Relaxed surfaces of Mg3HgTe4 (P-43m)

Miller indices refer to the conventional cell with roughly a = 6.5 Å. A slab's termination, or an adsorbate's site, needn't be the most stable one. Unless it was free, the lattice is the bulk crystal's, which may come from another functional.

A (310) slab (5 Hg, 15 Mg and 20 Te atoms), relaxed in r2SCAN+rVV10 with the first 24 atoms held:
40
Lattice="6.459 0 0 0 20.4251 0 0 0 27.5963" pbc="T T F"
Mg 3.229 5.106 11.245
Mg 3.229 15.319 11.245
Te 4.819 20.394 11.229
Te 4.819 10.244 11.261
Te 1.639 17.377 12.235
Hg 0 2.043 12.266
Te 1.639 7.133 12.298
Mg 0 12.255 12.266
Te 4.819 4.116 13.303
Mg 3.229 9.191 13.288
Te 4.819 14.266 13.272
Mg 3.229 19.404 13.288
Te 1.639 1.006 14.34
Mg 0 6.128 14.309
Te 1.639 11.249 14.277
Hg 0 16.34 14.309
Mg 3.229 3.064 15.33
Te 4.819 8.139 15.314
Mg 3.229 13.276 15.33
Te 4.819 18.414 15.346
Te 1.639 5.122 16.32
Mg 0 0 16.351
Hg 0 10.213 16.351
Te 1.639 15.303 16.383
Te 1.423 19.602 8.198
Te 4.911 16.207 9.23
Mg 3.247 18.222 9.539
Mg 2.622 1.028 9.772
Te 1.411 3.367 10.092
Mg 6.43 18.277 10.147
Te 1.402 13.522 10.262
Mg 3.12 12.136 11.697
Hg 6.299 3.431 17.107
Mg 3.143 17.461 17.379
Te 4.438 1.626 17.479
Te 4.681 12.105 17.513
Mg 5.912 14.438 17.826
Te 1.775 19.675 18.43
Hg 6.35 17.961 19.067
Te 4.496 16.14 19.494

A (100) slab (4 Hg, 12 Mg and 16 Te atoms), relaxed in r2SCAN+rVV10 with the first 12 atoms held:
32
Lattice="9.1344 0 0 0 9.1344 0 0 0 27.2379" pbc="T T F"
Te 4.567 2.249 11.979
Te 0 2.319 11.979
Te 0 6.816 11.979
Te 4.567 6.886 11.979
Hg 0 0 13.619
Mg 4.567 0 13.619
Mg 0 4.567 13.619
Hg 4.567 4.567 13.619
Te 2.319 0 15.258
Te 6.816 0 15.258
Te 2.249 4.567 15.258
Te 6.886 4.567 15.258
Hg 0 0 5.711
Te 2.181 0 8.723
Te 6.953 0 8.723
Te 1.403 4.567 8.668
Te 7.731 4.567 8.668
Mg 4.567 0 9.877
Mg 2.101 2.287 10.259
Mg 7.033 2.287 10.259
Mg 2.101 6.847 10.259
Mg 7.033 6.847 10.259
Mg 2.285 2.157 16.942
Mg 6.849 2.157 16.942
Mg 2.285 6.978 16.942
Mg 6.849 6.978 16.942
Mg 0 4.567 17.412
Te 0 2.154 18.485
Te 0 6.98 18.485
Te 4.567 1.956 18.57
Te 4.567 7.178 18.57
Hg 4.567 4.567 18.684
